Relaxed structures: P6/mmm LaZn5(10-10) on R-3 CaSnO3(10-14)

2 cells of LaZn5(10-10) on 1 of CaSnO3(10-14), with [1-210] along [1-210]; the film is strained by +1.7% and −2.7% in the plane and +0.7% along its normal. The learned potential PET-MAD placed the film on the substrate, for up to three pairs of terminations. DFT then relaxed up to 6 Å on each side of the interface, with the rest of the substrate held and the rest of the film rigid, and the same atoms of each slab alone.

The interface (14 Ca, 6 La, 42 O, 14 Sn and 30 Zn atoms), relaxed in r2SCAN+rVV10:
106
Lattice="5.5036 0 0 0 8.1387 0 0 0 48" pbc="T T F"
O 3.832 0.21 6.94
O 0.91 1.284 7.65
O 5.064 5.6 7.564
Sn 5.427 7.565 7.909
Ca 5.488 3.33 8.02
Ca 2.918 5.326 8.324
Sn 2.73 0.902 8.461
O 3.362 2.914 8.661
O 1.753 7.175 8.792
O 4.33 8.088 9.558
O 1.128 4.163 9.789
O 2.09 1.298 10.464
O 3.705 5.09 10.516
Sn 2.743 3.206 10.731
Ca 2.737 7.132 10.998
Ca 0.01 0.783 11.264
Sn 0.004 4.688 11.441
O 4.544 2.817 11.65
O 0.659 6.604 11.755
O 1.628 3.708 12.401
O 3.876 7.909 12.782
O 4.838 5.008 13.441
O 0.962 0.671 13.503
Sn 0 6.93 13.732
Ca 0 2.704 13.929
Ca 2.752 4.496 14.232
Sn 2.752 0.269 14.428
O 3.418 2.191 14.719
O 1.79 6.528 14.658
O 4.379 7.429 15.378
O 1.124 3.492 15.76
O 2.086 0.591 16.419
O 3.713 4.393 16.48
Sn 2.752 2.513 16.71
Ca 2.752 6.425 16.907
Ca 0 0.079 17.209
Sn 0 3.991 17.406
O 4.542 2.111 17.635
O 0.666 5.913 17.697
O 1.628 3.012 18.356
O 3.876 7.213 18.737
O 4.838 4.312 19.397
O 0.962 8.114 19.458
Sn 0 6.234 19.688
Ca 0 2.008 19.884
Ca 2.752 3.8 20.187
Sn 2.752 7.713 20.383
O 1.79 5.833 20.613
O 3.418 1.496 20.674
O 4.379 6.734 21.334
O 1.124 2.796 21.715
O 3.712 3.687 22.42
O 2.077 8.043 22.378
Sn 2.748 1.82 22.665
Ca 2.73 5.709 22.839
Ca 5.47 7.53 23.152
Sn 0.001 3.315 23.339
O 4.534 1.43 23.604
O 0.639 5.234 23.589
O 1.653 2.35 24.329
O 3.816 6.406 24.655
O 4.868 3.616 25.342
O 0.758 7.49 25.412
Sn 5.463 5.574 25.575
Ca 5.465 1.412 25.796
Ca 2.762 3.264 26.139
Sn 2.645 7.133 26.3
O 1.784 5.213 26.396
O 4.639 5.679 27.44
O 4.102 1.846 27.611
Zn 2.117 1.703 28.652
La 5.06 3.708 28.707
La 4.822 7.831 28.662
Zn 2.173 5.764 29.062
Zn 2.32 3.694 30.368
Zn 2.144 7.864 30.352
Zn 3.568 1.673 31.191
Zn 0.867 1.732 31.289
Zn 0.835 5.746 31.269
Zn 3.594 5.798 31.256
Zn 4.904 3.719 31.943
Zn 4.991 7.824 31.895
Zn 4.936 1.688 33.558
La 2.173 3.729 33.567
Zn 4.948 5.776 33.554
La 2.212 7.789 33.57
Zn 4.937 3.732 35.167
Zn 4.937 7.801 35.167
Zn 0.811 1.696 35.958
Zn 3.563 1.694 35.956
Zn 0.811 5.765 35.958
Zn 3.563 5.764 35.956
Zn 2.183 3.731 36.716
Zn 2.183 7.8 36.716
La 4.937 3.727 38.239
La 4.937 7.796 38.239
Zn 2.182 1.694 38.296
Zn 2.182 5.763 38.296
Zn 2.182 3.725 40.095
Zn 2.182 7.794 40.095
Zn 0.73 1.689 40.469
Zn 3.632 1.69 40.47
Zn 0.73 5.759 40.469
Zn 3.632 5.759 40.47
Zn 4.932 3.723 41.269
Zn 4.932 7.793 41.269

The slab of R-3 CaSnO3(10-14) alone (14 Ca, 42 O and 14 Sn atoms), relaxed in r2SCAN+rVV10:
70
Lattice="5.5036 0 0 0 8.1387 0 0 0 33.6" pbc="T T F"
O 3.832 0.21 6.681
O 5.064 5.6 7.306
O 0.91 1.284 7.391
Sn 5.427 7.565 7.651
Ca 5.488 3.33 7.762
Ca 2.918 5.326 8.066
Sn 2.73 0.902 8.203
O 3.362 2.914 8.403
O 1.753 7.175 8.534
O 4.33 8.088 9.299
O 1.128 4.163 9.531
O 2.09 1.298 10.206
O 3.705 5.09 10.258
Sn 2.743 3.206 10.473
Ca 2.737 7.132 10.739
Ca 0.01 0.783 11.005
Sn 0.004 4.688 11.183
O 4.544 2.817 11.392
O 0.659 6.604 11.497
O 1.628 3.708 12.143
O 3.876 7.909 12.524
O 0.962 0.671 13.245
O 4.838 5.008 13.183
Sn 0 6.93 13.474
Ca 0 2.704 13.671
Ca 2.752 4.496 13.973
Sn 2.752 0.269 14.17
O 1.79 6.528 14.399
O 3.418 2.191 14.461
O 4.379 7.429 15.12
O 1.124 3.492 15.501
O 2.086 0.591 16.161
O 3.713 4.393 16.222
Sn 2.752 2.513 16.452
Ca 2.752 6.425 16.648
Ca 0 0.079 16.951
Sn 0 3.991 17.148
O 4.542 2.111 17.377
O 0.666 5.913 17.439
O 1.628 3.012 18.098
O 3.876 7.213 18.479
O 4.838 4.312 19.138
O 0.962 8.114 19.2
Sn 0 6.234 19.43
Ca 0 2.008 19.626
Ca 2.752 3.8 19.929
Sn 2.752 7.713 20.125
O 3.418 1.496 20.416
O 1.79 5.833 20.355
O 4.379 6.734 21.076
O 1.124 2.796 21.457
O 2.094 8.042 22.101
O 3.717 3.686 22.211
Sn 2.749 1.817 22.412
Ca 2.741 5.718 22.587
Ca 0.016 7.512 22.853
Sn 0.011 3.295 23.129
O 4.551 1.413 23.338
O 0.662 5.201 23.394
O 1.629 2.342 24.065
O 3.924 6.559 24.295
O 1.004 7.467 25.067
O 4.888 3.592 25.194
Sn 0.024 5.603 25.39
Ca 5.337 1.174 25.529
Ca 2.762 3.169 25.847
Sn 2.83 7.069 25.938
O 1.842 5.222 26.199
O 3.199 0.89 26.278
O 4.413 6.277 26.909

The strained slab of P6/mmm LaZn5(10-10) alone (6 La and 30 Zn atoms), relaxed in r2SCAN+rVV10:
36
Lattice="5.5036 0 0 0 8.1387 0 0 0 25.6" pbc="T T F"
Zn 2.125 1.665 6.593
La 4.884 3.698 6.642
Zn 2.131 5.734 6.592
La 4.884 7.77 6.642
Zn 2.131 3.7 8.091
Zn 2.131 7.768 8.09
Zn 0.729 1.665 8.887
Zn 3.532 1.665 8.884
Zn 0.728 5.734 8.886
Zn 3.532 5.734 8.885
Zn 4.881 3.7 9.755
Zn 4.881 7.769 9.755
La 2.13 3.699 11.23
La 2.13 7.769 11.229
Zn 4.881 1.665 11.265
Zn 4.881 5.735 11.266
Zn 4.881 3.701 12.833
Zn 4.881 7.77 12.833
Zn 0.754 1.665 13.624
Zn 3.506 1.664 13.623
Zn 0.754 5.734 13.624
Zn 3.506 5.733 13.623
Zn 2.127 3.7 14.382
Zn 2.127 7.769 14.382
La 4.881 3.696 15.905
La 4.881 7.765 15.905
Zn 2.126 1.663 15.962
Zn 2.126 5.732 15.962
Zn 2.126 3.694 17.761
Zn 2.126 7.763 17.761
Zn 0.674 1.659 18.136
Zn 3.576 1.659 18.137
Zn 0.674 5.728 18.136
Zn 3.576 5.728 18.137
Zn 4.876 3.693 18.936
Zn 4.876 7.762 18.936

The interface (14 Ca, 6 La, 42 O, 14 Sn and 30 Zn atoms), relaxed in r2SCAN+rVV10:
106
Lattice="5.5036 0 0 0 8.1387 0 0 0 48" pbc="T T F"
O 3.832 0.21 6.903
O 5.064 5.6 7.528
O 0.91 1.284 7.613
Sn 5.427 7.565 7.872
Ca 5.488 3.33 7.983
Ca 2.918 5.326 8.287
Sn 2.73 0.902 8.425
O 3.362 2.914 8.625
O 1.753 7.175 8.755
O 4.33 8.088 9.521
O 1.128 4.163 9.753
O 2.09 1.298 10.428
O 3.705 5.09 10.479
Sn 2.743 3.206 10.695
Ca 2.737 7.132 10.961
Ca 0.01 0.783 11.227
Sn 0.004 4.688 11.405
O 4.544 2.817 11.614
O 0.659 6.604 11.719
O 1.628 3.708 12.364
O 3.876 7.909 12.746
O 4.838 5.008 13.405
O 0.962 0.671 13.466
Sn 0 6.93 13.696
Ca 0 2.704 13.892
Ca 2.752 4.496 14.195
Sn 2.752 0.269 14.392
O 1.79 6.528 14.621
O 3.418 2.191 14.683
O 4.379 7.429 15.342
O 1.124 3.492 15.723
O 2.086 0.591 16.383
O 3.713 4.393 16.444
Sn 2.752 2.513 16.674
Ca 2.752 6.425 16.87
Ca 0 0.079 17.173
Sn 0 3.991 17.369
O 4.542 2.111 17.599
O 0.666 5.913 17.66
O 1.628 3.012 18.32
O 3.876 7.213 18.701
O 4.838 4.312 19.36
O 0.962 8.114 19.422
Sn 0 6.234 19.651
Ca 0 2.008 19.848
Ca 2.752 3.8 20.151
Sn 2.752 7.713 20.347
O 3.418 1.496 20.638
O 1.79 5.833 20.577
O 4.379 6.734 21.297
O 1.124 2.796 21.679
O 2.093 8.049 22.34
O 3.734 3.688 22.382
Sn 2.754 1.834 22.642
Ca 2.745 5.709 22.784
Ca 5.486 7.567 23.092
Sn 0.02 3.305 23.33
O 4.527 1.434 23.599
O 0.677 5.234 23.573
O 1.671 2.373 24.313
O 3.818 6.413 24.605
O 4.886 3.649 25.292
O 0.757 7.534 25.275
Sn 5.464 5.618 25.52
Ca 5.297 1.381 25.889
Ca 2.789 3.423 26.105
Sn 2.658 7.367 26.138
O 1.844 5.407 26.398
O 3.714 1.932 27.53
O 4.835 5.639 27.465
Zn 1.816 1.536 28.233
Zn 1.288 5.51 28.29
La 4.549 1.714 29.579
La 4.171 5.752 29.609
Zn 1.537 7.688 29.711
Zn 1.615 3.613 29.801
Zn 1.76 1.595 31.262
Zn 1.454 5.693 31.313
Zn 0.207 3.62 32.022
Zn 3.004 3.707 32.007
Zn 2.988 7.689 32.008
Zn 0.186 7.781 31.97
Zn 4.303 1.627 32.851
Zn 4.4 5.708 32.877
La 1.598 1.627 34.414
Zn 4.351 3.664 34.414
La 1.598 5.696 34.414
Zn 4.351 7.733 34.414
Zn 4.35 1.631 35.983
Zn 4.35 5.7 35.983
Zn 0.211 3.663 36.736
Zn 2.983 3.664 36.739
Zn 0.211 7.733 36.736
Zn 2.983 7.734 36.739
Zn 1.592 1.63 37.513
Zn 1.592 5.699 37.513
Zn 1.589 3.663 39.002
Zn 1.589 7.733 39.002
La 4.346 1.628 39.135
La 4.346 5.697 39.135
Zn 1.591 1.626 40.775
Zn 1.591 5.696 40.775
Zn 0.117 3.66 41.173
Zn 3.059 3.66 41.167
Zn 0.117 7.729 41.173
Zn 3.059 7.729 41.167

The strained slab of P6/mmm LaZn5(10-10) alone (6 La and 30 Zn atoms), relaxed in r2SCAN+rVV10:
36
Lattice="5.5036 0 0 0 8.1387 0 0 0 25.92" pbc="T T F"
Zn 1.596 1.67 6.454
Zn 1.596 5.739 6.455
Zn 1.599 3.705 7.936
Zn 1.599 7.775 7.935
La 4.348 1.672 7.962
La 4.348 5.741 7.962
Zn 1.597 1.671 9.506
Zn 1.597 5.74 9.507
Zn 0.184 3.706 10.202
Zn 3.013 3.706 10.202
Zn 0.184 7.775 10.202
Zn 3.013 7.775 10.202
Zn 4.352 1.672 11.088
Zn 4.352 5.741 11.088
La 1.601 1.67 12.632
Zn 4.354 3.707 12.632
La 1.601 5.739 12.632
Zn 4.354 7.776 12.632
Zn 4.353 1.674 14.202
Zn 4.353 5.743 14.202
Zn 0.214 3.706 14.954
Zn 2.986 3.707 14.957
Zn 0.214 7.776 14.954
Zn 2.986 7.777 14.957
Zn 1.595 1.673 15.731
Zn 1.595 5.742 15.731
Zn 1.592 3.706 17.22
Zn 1.592 7.776 17.22
La 4.348 1.671 17.353
La 4.348 5.74 17.353
Zn 1.593 1.669 18.993
Zn 1.593 5.739 18.993
Zn 0.12 3.703 19.392
Zn 3.062 3.703 19.385
Zn 0.12 7.772 19.392
Zn 3.062 7.772 19.385

The interface (14 Ca, 6 La, 42 O, 14 Sn and 30 Zn atoms), relaxed in r2SCAN+rVV10:
106
Lattice="5.5036 0 0 0 8.1387 0 0 0 48" pbc="T T F"
O 3.832 0.21 7.112
O 5.064 5.6 7.737
O 0.91 1.284 7.822
Sn 5.427 7.565 8.081
Ca 5.488 3.33 8.192
Ca 2.918 5.326 8.496
Sn 2.73 0.902 8.634
O 3.362 2.914 8.834
O 1.753 7.175 8.964
O 4.33 8.088 9.73
O 1.128 4.163 9.962
O 2.09 1.298 10.637
O 3.705 5.09 10.688
Sn 2.743 3.206 10.904
Ca 2.737 7.132 11.17
Ca 0.01 0.783 11.436
Sn 0.004 4.688 11.614
O 4.544 2.817 11.823
O 0.659 6.604 11.927
O 1.628 3.708 12.573
O 3.876 7.909 12.955
O 4.838 5.008 13.614
O 0.962 0.671 13.675
Sn 0 6.93 13.905
Ca 0 2.704 14.101
Ca 2.752 4.496 14.404
Sn 2.752 0.269 14.601
O 1.79 6.528 14.83
O 3.418 2.191 14.892
O 4.379 7.429 15.551
O 1.124 3.492 15.932
O 2.086 0.591 16.592
O 3.713 4.393 16.653
Sn 2.752 2.513 16.883
Ca 2.752 6.425 17.079
Ca 0 0.079 17.382
Sn 0 3.991 17.578
O 4.542 2.111 17.808
O 0.666 5.913 17.869
O 1.628 3.012 18.529
O 3.876 7.213 18.91
O 4.838 4.312 19.569
O 0.962 8.114 19.631
Sn 0 6.234 19.86
Ca 0 2.008 20.057
Ca 2.752 3.8 20.36
Sn 2.752 7.713 20.556
O 3.418 1.496 20.847
O 1.79 5.833 20.786
O 4.379 6.734 21.506
O 1.124 2.796 21.888
O 2.081 8.036 22.536
O 3.686 3.702 22.643
Sn 2.746 1.81 22.826
Ca 2.744 5.754 23.072
Ca 5.487 7.536 23.316
Sn 5.498 3.299 23.521
O 4.535 1.431 23.768
O 0.633 5.218 23.785
O 1.603 2.291 24.462
O 3.878 6.548 24.899
O 0.963 7.429 25.498
O 4.908 3.609 25.555
Sn 0.034 5.564 25.792
Ca 0.035 1.277 26.004
Ca 2.819 3.103 26.141
Sn 2.726 7.104 26.548
O 3.414 0.943 26.638
O 1.886 5.088 26.557
O 4.458 6.078 27.459
Zn 2.966 5.019 28.507
Zn 3.465 1.043 28.615
Zn 4.769 6.987 29.326
Zn 4.757 3.124 29.408
Zn 2.077 7.178 29.377
Zn 0.61 1.021 29.459
Zn 2.071 2.963 29.492
Zn 0.727 5.04 30.032
La 3.459 5.017 31.649
Zn 0.734 7.115 31.595
La 3.443 0.934 31.652
Zn 0.699 2.937 31.655
Zn 0.689 0.941 33.241
Zn 0.703 5.021 33.197
Zn 2.073 2.982 34.031
Zn 4.825 2.98 34.029
Zn 4.825 7.05 34.029
Zn 2.073 7.051 34.031
Zn 3.446 0.948 34.82
Zn 3.446 5.017 34.82
La 0.695 0.945 36.349
Zn 3.449 2.982 36.341
La 0.695 5.014 36.349
Zn 3.449 7.051 36.341
Zn 3.447 0.947 37.871
Zn 3.447 5.016 37.871
Zn 2.106 2.981 38.676
Zn 4.782 2.98 38.685
Zn 2.106 7.05 38.676
Zn 4.782 7.049 38.685
Zn 0.698 0.945 39.459
Zn 0.698 5.014 39.459
Zn 0.681 2.978 40.926
Zn 0.681 7.047 40.926
La 3.449 0.946 40.984
La 3.449 5.016 40.984

The strained slab of P6/mmm LaZn5(10-10) alone (6 La and 30 Zn atoms), relaxed in r2SCAN+rVV10:
36
Lattice="5.5036 0 0 0 8.1387 0 0 0 25.6" pbc="T T F"
Zn 3.357 0.964 6.601
Zn 3.357 5.033 6.599
Zn 0.605 0.964 7.099
Zn 0.605 5.033 7.077
Zn 1.99 3.001 7.347
Zn 4.723 3.001 7.348
Zn 1.99 7.066 7.347
Zn 4.723 7.066 7.348
La 3.357 0.965 9.622
Zn 0.604 2.999 9.579
La 3.357 5.035 9.624
Zn 0.604 7.07 9.579
Zn 0.606 0.965 11.164
Zn 0.606 5.035 11.164
Zn 1.98 3.001 11.982
Zn 4.732 2.999 11.98
Zn 1.98 7.07 11.982
Zn 4.732 7.069 11.98
Zn 3.354 0.967 12.771
Zn 3.354 5.036 12.771
La 0.602 0.964 14.3
Zn 3.356 3.001 14.292
La 0.602 5.033 14.3
Zn 3.356 7.07 14.292
Zn 3.354 0.966 15.822
Zn 3.354 5.035 15.822
Zn 2.013 3 16.627
Zn 4.69 2.999 16.636
Zn 2.013 7.069 16.627
Zn 4.69 7.068 16.636
Zn 0.605 0.964 17.41
Zn 0.605 5.033 17.41
La 3.356 0.965 18.935
Zn 0.589 2.997 18.877
La 3.356 5.035 18.935
Zn 0.589 7.066 18.877
